Relaxed point defects in SrBaPb2O6 (Pmn21)

Each is one defect in a periodic cell, named by the atoms that it adds and removes. Nearby atoms may have rearranged, and its site needn't be the most stable one. Unless it was free, the lattice is the bulk crystal's, which may come from another functional.

One O vacancy (Ba8O47Pb16Sr8), relaxed in r2SCAN:
79
Lattice="0 0 11.9843 -8.4648 -6.0383 -5.9921 8.4648 -6.0383 5.9921" pbc="T T T"
O -4.241 -7.34 -2.653
O -6.656 -5.892 -1.66
O -4.227 -4.432 -0.567
Ba -4.264 -7.629 -0.005
Pb -2.124 -4.509 -0.033
O 0 -4.634 0.37
O -2.428 -6.187 1.321
O -6.025 -6.144 1.368
O -2.478 -9.344 1.727
O -2.509 -3.25 1.71
O 0 -7.722 2.393
O 0 -1.639 2.473
Sr -4.173 -4.806 2.833
Ba 0 -10.472 3.044
Pb -2.108 -7.576 2.969
Pb 2.108 -7.576 2.969
Ba 0 -4.409 3.011
Pb -2.101 -1.544 2.991
Pb 2.101 -1.544 2.991
O -4.244 -7.357 3.378
O 4.244 -7.357 3.378
O -1.774 -5.9 4.323
O 1.774 -5.9 4.323
O -6.838 -5.933 4.417
O -1.721 -8.81 4.722
O 1.721 -8.81 4.722
O -1.714 -2.762 4.759
O 1.714 -2.762 4.759
O -4.198 -4.425 5.322
O 4.198 -4.425 5.322
Sr 0 -7.279 5.856
Pb -6.217 -4.502 5.909
Pb 6.217 -4.502 5.909
Sr 0 -1.228 5.877
Pb -2.13 -10.529 5.972
Pb 2.13 -10.529 5.972
Ba -4.258 -7.669 6.01
Ba 4.258 -7.669 6.01
Pb -2.109 -4.507 5.975
Pb 2.109 -4.507 5.975
O 0 -10.732 6.299
O 0 -4.741 6.383
O -6.277 -6.164 7.285
O -2.51 -6.154 7.332
O 2.51 -6.154 7.332
O 6.277 -6.164 7.285
O -2.536 -9.305 7.741
O 2.536 -9.305 7.741
O -2.564 -3.261 7.71
O 2.564 -3.261 7.71
O 0 -7.644 8.365
O 0 -1.635 8.37
Ba 0 -10.461 8.915
Sr -4.232 -4.781 8.922
Sr 4.232 -4.781 8.922
Pb -2.101 -7.571 8.954
Pb 2.101 -7.571 8.954
Ba 0 -4.421 8.987
Pb -2.097 -1.535 8.961
Pb 2.097 -1.535 8.961
O 4.241 -7.34 9.331
O -1.776 -5.926 10.331
O 1.776 -5.926 10.331
O 6.656 -5.892 10.325
O -1.622 -8.842 10.744
O 1.622 -8.842 10.744
O -1.722 -2.798 10.692
O 1.722 -2.798 10.692
O 4.227 -4.432 11.417
Sr 0 -7.205 11.891
Sr 0 -1.412 11.92
Ba 4.264 -7.629 11.979
Pb 2.124 -4.509 11.951
O 2.428 -6.187 13.305
O 6.025 -6.144 13.352
O 2.478 -9.344 13.711
O 2.509 -3.25 13.694
Sr 4.173 -4.806 14.817
O 6.838 -5.933 16.401
